Relaxed structures: Fm-3m Co2FeAl(111) on Fm-3m HfO2(111)

3 cells of Co2FeAl(111) on 4 of HfO2(111), with [11-2] along [10-1]; the film is strained by +3.1% and +3.1% in the plane and −3.4% along its normal. The learned potential PET-MAD placed the film on the substrate, for up to three pairs of terminations. DFT then relaxed up to 6 Å on each side of the interface, with the rest of the substrate held and the rest of the film rigid, and the same atoms of each slab alone.

The interface (12 Al, 24 Co, 12 Fe, 28 Hf and 56 O atoms), relaxed in r2SCAN+rVV10:
132
Lattice="7.1247 0 0 -3.5624 6.1702 0 0 0 46.08" pbc="T T F"
O 0.002 2.056 6.869
O 3.564 2.056 6.869
O -1.779 5.141 6.869
O 1.783 5.141 6.869
Hf 1.778 3.079 7.668
Hf 5.341 3.079 7.668
Hf -0.003 6.164 7.668
Hf 3.559 6.164 7.668
O 1.782 1.027 8.4
O 5.344 1.027 8.4
O 0.001 4.112 8.4
O 3.563 4.112 8.4
O 1.781 3.083 9.802
O 5.344 3.083 9.802
O 0 6.168 9.802
O 3.562 6.168 9.802
Hf 1.775 1.026 10.544
Hf 5.337 1.026 10.544
Hf -0.006 4.111 10.544
Hf 3.556 4.111 10.544
O 0 2.055 11.272
O 3.562 2.055 11.272
O -1.782 5.14 11.272
O 1.781 5.14 11.272
O 1.781 1.028 12.739
O 5.343 1.028 12.739
O 0 4.114 12.739
O 3.562 4.114 12.739
Hf 0 2.057 13.466
Hf 3.562 2.057 13.466
Hf -1.781 5.142 13.466
Hf 1.781 5.142 13.466
O 0 0 14.193
O 3.562 0 14.193
O -1.781 3.085 14.193
O 1.781 3.085 14.193
O 0 2.057 15.648
O 3.562 2.057 15.648
O -1.781 5.142 15.648
O 1.781 5.142 15.648
Hf 0 0 16.375
Hf 3.562 0 16.375
Hf -1.781 3.085 16.375
Hf 1.781 3.085 16.375
O 1.781 1.028 17.102
O 5.343 1.028 17.102
O 0 4.114 17.102
O 3.562 4.114 17.102
O 0 0 18.556
O 3.562 0 18.556
O -1.781 3.085 18.556
O 1.781 3.085 18.556
Hf 1.781 1.028 19.284
Hf 5.343 1.028 19.284
Hf 0 4.114 19.284
Hf 3.562 4.114 19.284
O 0 2.057 20.011
O 3.562 2.057 20.011
O -1.781 5.142 20.011
O 1.781 5.142 20.011
O 5.332 1.078 21.396
O 1.802 0.899 21.542
O -0.138 4.143 21.468
O 3.711 4.127 21.531
Hf 0.016 2.045 22.193
Hf 3.545 2.061 22.238
Hf -1.759 5.129 22.2
Hf 1.798 5.105 22.17
O 1.748 3.106 22.471
O 6.962 0.061 22.989
O 0.175 6.153 22.98
O 5.415 2.955 23.132
O 3.164 2.043 24.316
O -1.798 5.261 24.363
O 1.869 4.835 24.494
O 0.354 2.032 24.596
Hf 3.579 0.083 25.018
Hf 3.449 6.011 25.069
Hf -1.549 3.093 25.176
O 5.322 1.06 25.447
Hf 1.85 2.996 25.666
O 3.793 3.945 25.967
O -0.025 4.225 26.012
O 2.222 0.971 26.409
Co 0.588 0.931 27.621
Co 4.251 3.203 27.69
Co 0.554 5.122 27.652
Fe 2.955 1.075 28.34
Fe -0.585 3.085 28.402
Fe 2.922 5.19 28.424
Co 5.317 1.081 28.981
Co 1.776 3.107 28.998
Co -1.814 5.162 29.063
Al 0.561 1.065 29.976
Al 4.114 3.099 30.013
Al 0.572 5.18 29.981
Co 2.937 1.048 30.739
Co -0.622 3.113 30.762
Co 2.937 5.175 30.773
Fe 1.746 3.112 31.539
Fe 5.311 1.055 31.555
Fe -1.812 5.172 31.558
Co 0.56 1.059 32.36
Co 4.123 3.112 32.374
Co 0.562 5.17 32.365
Al 2.934 1.055 33.2
Al -0.628 3.112 33.2
Al 2.934 5.169 33.2
Co 5.309 1.055 33.987
Co 1.747 3.112 33.987
Co -1.815 5.169 33.987
Fe 0.56 1.055 34.774
Fe 4.122 3.112 34.774
Fe 0.56 5.169 34.774
Co 2.934 1.055 35.561
Co -0.628 3.112 35.561
Co 2.934 5.169 35.561
Al 5.309 1.055 36.348
Al 1.747 3.112 36.348
Al -1.815 5.169 36.348
Co 0.56 1.055 37.135
Co 4.122 3.112 37.135
Co 0.56 5.169 37.135
Fe 2.934 1.055 37.922
Fe -0.628 3.112 37.922
Fe 2.934 5.169 37.922
Co 5.309 1.055 38.709
Co 1.747 3.112 38.709
Co -1.815 5.169 38.709
Al 0.56 1.055 39.496
Al 4.122 3.112 39.496
Al 0.56 5.169 39.496

The strained slab of Fm-3m Co2FeAl(111) alone (12 Al, 24 Co and 12 Fe atoms), relaxed in r2SCAN+rVV10:
48
Lattice="7.1247 0 0 -3.5624 6.1702 0 0 0 25.6" pbc="T T F"
Co 0.598 1.022 6.839
Co 4.161 3.079 6.839
Co 0.598 5.136 6.839
Fe 2.974 1.023 7.641
Fe -0.589 3.079 7.641
Fe 2.974 5.136 7.641
Co 5.348 1.023 8.227
Co 1.786 3.079 8.227
Co -1.776 5.136 8.227
Al 0.598 1.022 9.182
Al 4.16 3.078 9.182
Al 0.598 5.135 9.182
Co 2.973 1.021 9.967
Co -0.59 3.078 9.967
Co 2.973 5.134 9.967
Fe 5.348 1.021 10.759
Fe 1.785 3.078 10.759
Fe -1.777 5.135 10.759
Co 0.598 1.022 11.572
Co 4.16 3.078 11.572
Co 0.598 5.135 11.572
Al 2.973 1.021 12.407
Al -0.59 3.077 12.407
Al 2.973 5.134 12.407
Co 5.347 1.021 13.194
Co 1.785 3.077 13.194
Co -1.777 5.134 13.194
Fe 0.598 1.021 13.981
Fe 4.16 3.077 13.981
Fe 0.598 5.134 13.981
Co 2.973 1.021 14.768
Co -0.59 3.077 14.768
Co 2.973 5.134 14.768
Al 5.347 1.021 15.555
Al 1.785 3.077 15.555
Al -1.777 5.134 15.555
Co 0.598 1.021 16.342
Co 4.16 3.077 16.342
Co 0.598 5.134 16.342
Fe 2.973 1.021 17.129
Fe -0.59 3.077 17.129
Fe 2.973 5.134 17.129
Co 5.347 1.021 17.916
Co 1.785 3.077 17.916
Co -1.777 5.134 17.916
Al 0.598 1.021 18.703
Al 4.16 3.077 18.703
Al 0.598 5.134 18.703

The strained slab of Fm-3m Co2FeAl(111) alone (12 Al, 24 Co and 12 Fe atoms), relaxed in r2SCAN+rVV10:
48
Lattice="7.1247 0 0 -3.5624 6.1702 0 0 0 25.6" pbc="T T F"
Fe 1.319 0.136 6.877
Fe 4.881 2.193 6.877
Fe 1.319 4.25 6.877
Co 3.694 0.136 7.555
Co 0.131 2.193 7.555
Co 3.693 4.249 7.555
Al 6.068 0.135 8.304
Al 2.506 2.192 8.304
Al -1.057 4.248 8.304
Co 1.318 0.135 9.139
Co 4.88 2.191 9.139
Co 1.318 4.248 9.139
Fe 3.693 0.135 9.993
Fe 0.13 2.191 9.993
Fe 3.693 4.248 9.993
Co 6.068 0.136 10.76
Co 2.506 2.192 10.76
Co -1.057 4.249 10.76
Al 1.317 0.134 11.577
Al 4.88 2.191 11.577
Al 1.317 4.247 11.577
Co 3.693 0.136 12.407
Co 0.131 2.192 12.407
Co 3.693 4.249 12.407
Fe 6.068 0.136 13.194
Fe 2.506 2.192 13.194
Fe -1.057 4.249 13.194
Co 1.318 0.136 13.981
Co 4.881 2.192 13.981
Co 1.318 4.249 13.981
Al 3.693 0.136 14.768
Al 0.131 2.192 14.768
Al 3.693 4.249 14.768
Co 6.068 0.136 15.555
Co 2.506 2.192 15.555
Co -1.057 4.249 15.555
Fe 1.318 0.136 16.342
Fe 4.881 2.192 16.342
Fe 1.318 4.249 16.342
Co 3.693 0.136 17.129
Co 0.131 2.192 17.129
Co 3.693 4.249 17.129
Al 6.068 0.136 17.916
Al 2.506 2.192 17.916
Al -1.057 4.249 17.916
Co 1.318 0.136 18.703
Co 4.881 2.192 18.703
Co 1.318 4.249 18.703

The interface (12 Al, 24 Co, 12 Fe, 28 Hf and 56 O atoms), relaxed in r2SCAN+rVV10:
132
Lattice="7.1247 0 0 -3.5624 6.1702 0 0 0 46.08" pbc="T T F"
O 0.002 2.056 6.574
O 3.564 2.056 6.574
O -1.779 5.141 6.574
O 1.783 5.141 6.574
Hf 1.778 3.079 7.372
Hf 5.341 3.079 7.372
Hf -0.003 6.164 7.372
Hf 3.559 6.164 7.372
O 1.782 1.027 8.105
O 5.344 1.027 8.105
O 0.001 4.112 8.105
O 3.563 4.112 8.105
O 1.781 3.083 9.506
O 5.344 3.083 9.506
O 0 6.168 9.506
O 3.562 6.168 9.506
Hf 1.775 1.026 10.248
Hf 5.337 1.026 10.248
Hf -0.006 4.111 10.248
Hf 3.556 4.111 10.248
O 0 2.055 10.976
O 3.562 2.055 10.976
O -1.782 5.14 10.976
O 1.781 5.14 10.976
O 1.781 1.028 12.443
O 5.343 1.028 12.443
O 0 4.114 12.443
O 3.562 4.114 12.443
Hf 0 2.057 13.171
Hf 3.562 2.057 13.171
Hf -1.781 5.142 13.171
Hf 1.781 5.142 13.171
O 0 0 13.898
O 3.562 0 13.898
O -1.781 3.085 13.898
O 1.781 3.085 13.898
O 0 2.057 15.352
O 3.562 2.057 15.352
O -1.781 5.142 15.352
O 1.781 5.142 15.352
Hf 0 0 16.079
Hf 3.562 0 16.079
Hf -1.781 3.085 16.079
Hf 1.781 3.085 16.079
O 1.781 1.028 16.806
O 5.343 1.028 16.806
O 0 4.114 16.806
O 3.562 4.114 16.806
O 0 0 18.261
O 3.562 0 18.261
O -1.781 3.085 18.261
O 1.781 3.085 18.261
Hf 1.781 1.028 18.988
Hf 5.343 1.028 18.988
Hf 0 4.114 18.988
Hf 3.562 4.114 18.988
O 0 2.057 19.715
O 3.562 2.057 19.715
O -1.781 5.142 19.715
O 1.781 5.142 19.715
O 1.759 1.1 21.117
O 5.344 1.035 21.233
O 0.145 4.046 21.166
O 3.452 4.069 21.213
Hf -1.827 5.191 21.88
Hf 1.747 5.201 21.852
Hf 3.551 2.041 21.963
Hf 0.044 2.079 21.951
O -0.142 6.12 22.545
O -1.691 3.267 22.604
O -3.542 6.167 22.614
O 1.816 2.8 22.933
O 1.637 5.134 23.93
O 4.218 1.712 23.957
O -1.819 5.301 24.192
O -0.158 1.945 24.329
Hf 3.384 6.035 24.743
Hf 3.558 0.019 24.812
Hf -1.87 3.255 24.772
Hf 1.53 3.171 25.042
O 3.41 3.954 25.154
O 2.255 1.373 25.669
O -0.156 4.175 25.697
O 5.343 0.211 26.026
Al 2.412 1.718 27.49
Al -0.938 3.856 27.505
Al 2.562 5.828 27.57
Co 4.899 1.828 28.144
Co 1.381 3.778 28.274
Co -2.242 5.824 28.266
Fe 0.135 1.756 28.92
Fe 3.717 3.788 28.911
Fe 0.114 5.882 29.049
Co 2.519 1.744 29.841
Co -1.031 3.824 29.849
Co 2.494 5.879 29.856
Al 4.897 1.773 30.607
Al -2.253 5.87 30.645
Al 1.339 3.805 30.657
Co 0.136 1.76 31.405
Co 3.708 3.814 31.401
Co 0.145 5.878 31.423
Fe 2.514 1.764 32.23
Fe -1.05 3.813 32.233
Fe 2.52 5.876 32.237
Co 4.89 1.762 33.061
Co 1.327 3.818 33.061
Co -2.235 5.875 33.061
Al 0.14 1.762 33.848
Al 3.702 3.818 33.848
Al 0.14 5.875 33.848
Co 2.515 1.762 34.635
Co -1.048 3.818 34.635
Co 2.515 5.875 34.635
Fe 4.89 1.762 35.422
Fe 1.327 3.818 35.422
Fe -2.235 5.875 35.422
Co 0.14 1.762 36.209
Co 3.702 3.818 36.209
Co 0.14 5.875 36.209
Al 2.515 1.762 36.996
Al -1.048 3.818 36.996
Al 2.515 5.875 36.996
Co 4.89 1.762 37.783
Co 1.327 3.818 37.783
Co -2.235 5.875 37.783
Fe 0.14 1.762 38.57
Fe 3.702 3.818 38.57
Fe 0.14 5.875 38.57
Co 2.515 1.762 39.357
Co -1.048 3.818 39.357
Co 2.515 5.875 39.357

The strained slab of Fm-3m Co2FeAl(111) alone (12 Al, 24 Co and 12 Fe atoms), relaxed in r2SCAN+rVV10:
48
Lattice="7.1247 0 0 -3.5624 6.1702 0 0 0 25.6" pbc="T T F"
Al 2.609 1.863 6.857
Al -0.953 3.919 6.857
Al 2.609 5.976 6.857
Co 4.984 1.861 7.582
Co 1.421 3.918 7.582
Co -2.141 5.975 7.582
Fe 0.234 1.861 8.289
Fe 3.796 3.918 8.289
Fe 0.234 5.975 8.289
Co 2.609 1.861 9.206
Co -0.954 3.917 9.206
Co 2.609 5.974 9.206
Al 4.983 1.86 9.982
Al 1.42 3.917 9.982
Al -2.142 5.973 9.982
Co 0.233 1.859 10.754
Co 3.795 3.916 10.754
Co 0.233 5.973 10.754
Fe 2.608 1.861 11.581
Fe -0.954 3.917 11.581
Fe 2.608 5.974 11.581
Co 4.983 1.861 12.407
Co 1.421 3.918 12.407
Co -2.141 5.974 12.407
Al 0.234 1.861 13.194
Al 3.796 3.918 13.194
Al 0.234 5.974 13.194
Co 2.609 1.861 13.981
Co -0.954 3.918 13.981
Co 2.609 5.974 13.981
Fe 4.983 1.861 14.768
Fe 1.421 3.918 14.768
Fe -2.141 5.974 14.768
Co 0.234 1.861 15.555
Co 3.796 3.918 15.555
Co 0.234 5.974 15.555
Al 2.609 1.861 16.342
Al -0.954 3.918 16.342
Al 2.609 5.974 16.342
Co 4.983 1.861 17.129
Co 1.421 3.918 17.129
Co -2.141 5.974 17.129
Fe 0.234 1.861 17.916
Fe 3.796 3.918 17.916
Fe 0.234 5.974 17.916
Co 2.609 1.861 18.703
Co -0.954 3.918 18.703
Co 2.609 5.974 18.703
